Relaxed structures from a DFT study of Ta on Si's site in SiGe (F-43m)

They can include metastable forms and reference structures, such as a clean host or a free molecule. Learned potentials proposed many of the starting structures, and made any amorphous part.

A periodic cell (Ge108Si107Ta, charge +1), relaxed in HSE06:
216
Lattice="-0.0001 0 -16.6403 16.6402 0 0.0001 0 -16.6402 0" pbc="T T T"
Ge 16.561 -16.561 -16.561
Ge 13.848 -13.848 -16.634
Ge 11.089 -11.089 -16.638
Ge 8.324 -8.324 -16.638
Ge 5.565 -5.565 -16.634
Ge 2.853 -2.853 -16.561
Si 12.474 -15.252 -15.252
Si 9.707 -12.478 -15.252
Si 15.252 -12.474 -15.252
Si 1.387 -9.707 -15.251
Si 6.935 -9.707 -15.252
Si 12.478 -9.707 -15.252
Si 4.161 -6.939 -15.252
Si 9.707 -6.935 -15.252
Si 6.939 -4.161 -15.252
Si 9.707 -1.387 -15.251
Si 1.403 -15.222 -15.222
Si 6.939 -15.249 -15.249
Si 4.164 -12.474 -15.249
Si 15.249 -6.939 -15.249
Si 1.37 -4.192 -15.222
Si 12.474 -4.164 -15.249
Si 4.192 -1.37 -15.222
Si 15.222 -1.403 -15.222
Ge 5.548 -13.865 -13.865
Ge 11.092 -13.864 -13.864
Ge 2.774 -11.09 -13.865
Ge 8.32 -11.093 -13.865
Ge 13.864 -11.092 -13.864
Ge -0.001 -8.323 -13.865
Ge 5.549 -8.322 -13.864
Ge 11.093 -8.32 -13.865
Ge 8.322 -5.549 -13.864
Ge 13.865 -5.548 -13.865
Ge -0.001 -2.774 -13.853
Ge 11.09 -2.774 -13.864
Ge 2.774 0.001 -13.853
Ge 8.323 0.001 -13.864
Ge 13.848 -16.634 -13.848
Ge 16.634 -13.848 -13.848
Ge 2.78 -5.565 -13.848
Ge 5.565 -2.78 -13.848
Si 9.707 -15.251 -12.478
Si 15.253 -15.252 -12.474
Si 4.164 -15.249 -12.474
Si 1.391 -12.47 -12.47
Si 6.935 -12.479 -12.479
Si 12.479 -12.479 -12.479
Si 4.162 -9.707 -12.478
Si 9.707 -9.707 -12.479
Si 15.252 -9.707 -12.478
Si 1.382 -6.943 -12.47
Si 6.935 -6.934 -12.479
Si 12.479 -6.935 -12.479
Si 4.161 -4.161 -12.475
Si 9.707 -4.162 -12.478
Si 15.249 -4.164 -12.474
Si 1.387 -1.387 -12.471
Si 6.943 -1.382 -12.47
Si 12.47 -1.391 -12.47
Ge 11.09 -16.638 -11.09
Ge 2.774 -13.864 -11.09
Ge 8.32 -13.865 -11.093
Ge 13.864 -13.864 -11.092
Ge 5.548 -11.093 -11.093
Ge 11.093 -11.093 -11.093
Ge 16.638 -11.089 -11.09
Ge 2.776 -8.324 -11.09
Ge 8.321 -8.321 -11.093
Ge 13.865 -8.32 -11.093
Ge -0.001 -5.549 -11.09
Ge 5.549 -5.549 -11.092
Ge 11.093 -5.548 -11.093
Ge 2.775 -2.775 -11.09
Ge 8.324 -2.776 -11.09
Ge 13.864 -2.774 -11.09
Ge -0.001 0.002 -11.09
Ge 5.549 0.001 -11.09
Si 1.387 -15.251 -9.707
Si 6.935 -15.252 -9.707
Si 12.478 -15.251 -9.707
Si 4.162 -12.478 -9.707
Si 9.707 -12.479 -9.707
Si 15.252 -12.478 -9.707
Si 1.387 -9.707 -9.707
Si 6.934 -9.707 -9.707
Si 12.479 -9.707 -9.707
Si 4.162 -6.935 -9.707
Si 9.707 -6.934 -9.707
Si 15.252 -6.935 -9.707
Si 1.387 -4.162 -9.707
Si 6.935 -4.162 -9.707
Si 12.478 -4.162 -9.707
Si 4.162 -1.387 -9.707
Si 9.707 -1.387 -9.707
Si 15.251 -1.387 -9.707
Ge 8.324 -16.638 -8.324
Ge -0.001 -13.864 -8.323
Ge 5.549 -13.864 -8.322
Ge 11.093 -13.865 -8.321
Ge 2.776 -11.09 -8.324
Ge 8.321 -11.093 -8.321
Ge 13.865 -11.093 -8.321
Ge 5.548 -8.32 -8.321
Ge 11.093 -8.321 -8.321
Ge 16.638 -8.324 -8.324
Ge 2.774 -5.549 -8.323
Ge 8.321 -5.548 -8.321
Ge 13.864 -5.549 -8.322
Ge -0.001 -2.775 -8.324
Ge 5.549 -2.774 -8.323
Ge 11.09 -2.776 -8.324
Ge 2.775 0.002 -8.324
Ge 13.864 0.001 -8.323
Si 4.161 -15.252 -6.939
Si 9.707 -15.251 -6.935
Si 15.249 -15.249 -6.939
Si 1.382 -12.47 -6.943
Si 6.935 -12.479 -6.935
Si 12.479 -12.479 -6.935
Si 4.162 -9.707 -6.935
Si 9.707 -9.707 -6.934
Si 15.252 -9.707 -6.935
Si 1.391 -6.943 -6.944
Si 6.935 -6.935 -6.935
Si 12.479 -6.935 -6.935
Si 4.165 -4.164 -6.939
Si 9.707 -4.162 -6.935
Si 15.252 -4.161 -6.939
Si 1.387 -1.387 -6.943
Si 6.943 -1.391 -6.943
Si 12.47 -1.382 -6.943
Ge 5.565 -16.634 -5.565
Ge 2.78 -13.848 -5.565
Ge 16.634 -5.565 -5.565
Ge 2.774 -2.774 -5.561
Ge 13.848 -2.78 -5.565
Ge -0.001 0.001 -5.561
Ge 8.322 -13.864 -5.549
Ge 13.865 -13.865 -5.548
Ge -0.001 -11.09 -5.549
Ge 5.549 -11.092 -5.549
Ge 11.093 -11.093 -5.548
Ge 2.774 -8.323 -5.549
Ge 8.321 -8.32 -5.548
Ge 13.864 -8.322 -5.549
Ge 5.548 -5.548 -5.548
Ge 11.092 -5.549 -5.549
Ge 8.323 -2.774 -5.549
Ge 11.09 0.001 -5.549
Si 6.939 -15.252 -4.161
Si 1.37 -15.222 -4.191
Si 12.474 -15.249 -4.164
Si 4.161 -12.474 -4.161
Si 9.707 -12.478 -4.162
Si 15.249 -12.474 -4.164
Si 1.387 -9.707 -4.162
Si 6.935 -9.707 -4.162
Si 12.478 -9.707 -4.162
Si 4.165 -6.939 -4.165
Si 9.707 -6.935 -4.162
Si 15.253 -6.939 -4.161
Si 1.403 -4.192 -4.192
Si 6.939 -4.164 -4.165
Si 12.475 -4.161 -4.161
Si 4.192 -1.403 -4.192
Si 9.707 -1.387 -4.162
Si 15.222 -1.37 -4.192
Ge 2.853 -16.561 -2.852
Ge 16.561 -2.853 -2.853
Ge -0.001 -13.853 -2.774
Ge 11.09 -13.864 -2.774
Ge 5.565 -13.848 -2.78
Ge 2.775 -11.089 -2.775
Ge 8.324 -11.089 -2.776
Ge 13.864 -11.09 -2.774
Ge -0.001 -8.324 -2.775
Ge 5.549 -8.323 -2.774
Ge 11.09 -8.324 -2.776
Ge 2.774 -5.561 -2.774
Ge 13.848 -5.565 -2.78
Ge 8.323 -5.549 -2.774
Ge 5.561 -2.774 -2.774
Ge 11.09 -2.775 -2.775
Ge 8.324 0.002 -2.775
Ge 13.853 0.001 -2.774
Si 9.707 -15.251 -1.387
Si 4.192 -15.222 -1.37
Si 15.222 -15.222 -1.403
Si 1.387 -12.471 -1.387
Si 6.943 -12.47 -1.382
Si 12.47 -12.47 -1.391
Si 4.162 -9.707 -1.387
Si 9.707 -9.707 -1.387
Si 15.251 -9.707 -1.387
Si 1.387 -6.943 -1.387
Si 6.943 -6.943 -1.391
Si 12.47 -6.943 -1.382
Si 4.192 -4.192 -1.403
Si 9.707 -4.162 -1.387
Si 15.222 -4.191 -1.37
Ta 1.387 -1.387 -1.387
Si 6.943 -1.387 -1.387
Si 12.471 -1.387 -1.387
Ge 2.774 -13.853 0.001
Ge 8.323 -13.864 0.001
Ge -0.001 -11.089 0.001
Ge 5.549 -11.09 0.001
Ge 2.775 -8.324 0.001
Ge 13.865 -8.323 0.001
Ge 0 -5.561 0.001
Ge 11.09 -5.549 0.001
Ge 8.324 -2.775 0.002
Ge 13.853 -2.774 0.001
Ge 5.561 0.001 0.001
Ge 11.09 0.002 0.002

A periodic cell (Ge108Si107Ta, net moment 1 μB), relaxed in HSE06:
216
Lattice="-0.0001 0 -16.6403 16.6402 0 0.0001 0 -16.6402 0" pbc="T T T"
Ge 16.569 -16.548 -16.569
Ge 5.55 -11.09 -16.638
Ge 11.086 -11.087 -16.638
Ge 8.328 -8.326 -16.638
Ge 13.863 -8.324 -16.638
Ge 2.844 -2.865 -16.57
Si 6.933 -15.254 -15.254
Si 12.48 -15.252 -15.255
Si 4.162 -12.475 -15.251
Si 9.707 -12.481 -15.252
Si 15.251 -12.472 -15.251
Si 1.387 -9.707 -15.251
Si 6.937 -9.707 -15.251
Si 12.477 -9.707 -15.251
Si 4.163 -6.941 -15.251
Si 9.707 -6.932 -15.252
Si 15.251 -6.939 -15.251
Si 6.934 -4.162 -15.255
Si 12.481 -4.159 -15.254
Si 9.707 -1.387 -15.253
Si 1.385 -15.213 -15.223
Si 1.388 -4.201 -15.223
Si 4.175 -1.38 -15.239
Si 15.238 -1.393 -15.238
Ge 2.767 -16.637 -13.867
Ge 5.546 -13.867 -13.867
Ge 11.094 -13.867 -13.865
Ge 2.775 -11.09 -13.863
Ge 8.321 -11.095 -13.865
Ge 13.863 -11.09 -13.863
Ge 5.55 -8.323 -13.863
Ge 11.093 -8.318 -13.865
Ge 16.638 -8.324 -13.863
Ge 8.32 -5.546 -13.865
Ge 13.867 -5.546 -13.867
Ge 0.006 -2.777 -13.867
Ge 5.557 -2.773 -13.856
Ge 11.093 -2.774 -13.867
Ge 8.321 0.001 -13.867
Ge 13.856 0 -13.856
Ge -0.002 -13.837 -13.843
Ge 2.775 -5.576 -13.843
Si 4.159 -15.254 -12.481
Si 9.706 -15.253 -12.48
Si 15.255 -15.252 -12.48
Si 1.389 -12.464 -12.464
Si 6.934 -12.481 -12.48
Si 12.479 -12.481 -12.479
Si 4.163 -9.707 -12.477
Si 9.707 -9.707 -12.48
Si 15.251 -9.707 -12.477
Si 1.384 -6.95 -12.464
Si 6.934 -6.933 -12.479
Si 12.48 -6.932 -12.48
Si 4.159 -4.162 -12.48
Si 9.707 -4.16 -12.48
Si 15.254 -4.159 -12.481
Si 1.387 -1.387 -12.48
Si 6.941 -1.385 -12.473
Si 12.473 -1.388 -12.473
Ge 2.774 -13.866 -11.092
Ge 8.32 -13.867 -11.093
Ge 13.865 -13.867 -11.094
Ge 5.548 -11.095 -11.093
Ge 11.093 -11.093 -11.093
Ge 16.638 -11.087 -11.086
Ge 2.776 -8.326 -11.086
Ge 8.32 -8.32 -11.093
Ge 13.865 -8.318 -11.093
Ge -0.001 -5.547 -11.092
Ge 5.548 -5.546 -11.094
Ge 11.093 -5.547 -11.093
Ge 2.774 -2.773 -11.093
Ge 8.323 -2.774 -11.09
Ge 13.867 -2.774 -11.093
Ge 0 0 -11.093
Ge 5.547 0.001 -11.093
Ge 11.09 0.001 -11.09
Si 1.387 -15.253 -9.707
Si 6.934 -15.253 -9.707
Si 12.479 -15.253 -9.706
Si 4.162 -12.481 -9.707
Si 9.707 -12.48 -9.707
Si 15.252 -12.481 -9.707
Si 1.387 -9.707 -9.707
Si 6.934 -9.707 -9.707
Si 12.48 -9.707 -9.707
Si 4.162 -6.932 -9.707
Si 9.707 -6.934 -9.707
Si 15.252 -6.932 -9.707
Si 1.387 -4.16 -9.707
Si 6.934 -4.16 -9.706
Si 12.479 -4.16 -9.707
Si 4.161 -1.387 -9.707
Si 9.707 -1.387 -9.707
Si 15.253 -1.387 -9.707
Ge -0.001 -13.866 -8.321
Ge 5.548 -13.867 -8.32
Ge 11.093 -13.867 -8.32
Ge 2.776 -11.087 -8.328
Ge 8.32 -11.093 -8.32
Ge 13.865 -11.095 -8.321
Ge 5.548 -8.318 -8.321
Ge 11.093 -8.32 -8.32
Ge 16.638 -8.326 -8.328
Ge 2.774 -5.547 -8.321
Ge 8.32 -5.547 -8.32
Ge 13.865 -5.546 -8.32
Ge 0 -2.773 -8.32
Ge 5.547 -2.774 -8.321
Ge 11.09 -2.774 -8.323
Ge 2.774 0 -8.32
Ge 8.323 0.001 -8.323
Ge 13.867 0.001 -8.321
Si 4.159 -15.252 -6.934
Si 9.707 -15.253 -6.934
Si 15.254 -15.254 -6.933
Si 1.384 -12.464 -6.949
Si 6.934 -12.481 -6.934
Si 12.48 -12.481 -6.934
Si 4.163 -9.707 -6.937
Si 9.707 -9.707 -6.934
Si 15.251 -9.707 -6.937
Si 1.389 -6.95 -6.949
Si 6.934 -6.932 -6.934
Si 12.479 -6.933 -6.934
Si 4.159 -4.159 -6.933
Si 9.706 -4.16 -6.934
Si 15.255 -4.162 -6.934
Si 1.387 -1.387 -6.934
Si 6.941 -1.388 -6.941
Si 12.473 -1.385 -6.941
Ge 2.775 -13.837 -5.571
Ge 5.55 -11.09 -5.55
Ge 16.638 -11.09 -5.55
Ge 2.775 -8.324 -5.551
Ge 13.863 -8.323 -5.55
Ge -0.002 -5.576 -5.571
Ge 13.856 -2.773 -5.557
Ge 5.557 0 -5.557
Ge 0.006 -16.637 -5.547
Ge 8.32 -13.867 -5.548
Ge 13.867 -13.867 -5.546
Ge 11.093 -11.095 -5.548
Ge 8.321 -8.318 -5.548
Ge 5.546 -5.546 -5.546
Ge 11.094 -5.546 -5.548
Ge 2.767 -2.777 -5.547
Ge 8.321 -2.774 -5.547
Ge 11.093 0.001 -5.547
Si 6.934 -15.252 -4.159
Si 12.481 -15.254 -4.159
Si 1.388 -15.212 -4.191
Si 4.163 -12.472 -4.163
Si 9.707 -12.481 -4.162
Si 15.251 -12.475 -4.162
Si 1.387 -9.707 -4.163
Si 6.937 -9.707 -4.163
Si 12.477 -9.707 -4.163
Si 4.162 -6.939 -4.162
Si 9.707 -6.932 -4.162
Si 15.251 -6.941 -4.163
Si 1.385 -4.201 -4.191
Si 6.933 -4.159 -4.159
Si 12.48 -4.162 -4.159
Si 4.175 -1.393 -4.175
Si 9.707 -1.387 -4.161
Si 15.238 -1.38 -4.175
Ge 13.867 -16.637 -2.767
Ge 2.844 -16.548 -2.844
Ge -0.002 -13.855 -2.775
Ge 11.092 -13.866 -2.774
Ge 5.571 -13.837 -2.775
Ge 2.775 -11.09 -2.775
Ge 8.328 -11.087 -2.776
Ge 13.863 -11.09 -2.775
Ge -0.001 -8.324 -2.775
Ge 5.551 -8.324 -2.775
Ge 11.086 -8.326 -2.776
Ge 2.775 -5.558 -2.775
Ge 13.843 -5.576 -2.775
Ge 8.321 -5.547 -2.774
Ge 16.57 -2.865 -2.844
Ge 5.547 -2.777 -2.767
Ge 11.093 -2.773 -2.774
Ge 8.32 0 -2.774
Si 9.707 -15.253 -1.387
Si 4.191 -15.213 -1.388
Si 15.223 -15.213 -1.385
Si 1.387 -12.473 -1.387
Si 6.949 -12.464 -1.384
Si 12.464 -12.464 -1.389
Si 4.163 -9.707 -1.387
Si 9.707 -9.707 -1.387
Si 15.251 -9.707 -1.387
Si 1.387 -6.94 -1.387
Si 6.949 -6.95 -1.389
Si 12.464 -6.95 -1.384
Si 4.191 -4.201 -1.385
Si 9.707 -4.16 -1.387
Si 15.223 -4.201 -1.388
Ta 1.387 -1.386 -1.387
Si 6.934 -1.387 -1.387
Si 12.479 -1.387 -1.387
Ge 5.547 -16.637 -0.006
Ge 2.775 -13.855 0.002
Ge 8.321 -13.866 0.001
Ge 13.843 -13.837 0.002
Ge -0.001 -11.09 0.001
Ge 2.775 -8.323 0.001
Ge -0.002 -5.558 0.002
Ge 5.571 -5.576 0.002
Ge 11.092 -5.547 0.001
Ge 8.32 -2.773 0
Ge 13.867 -2.777 -0.006
Ge 11.093 0 0
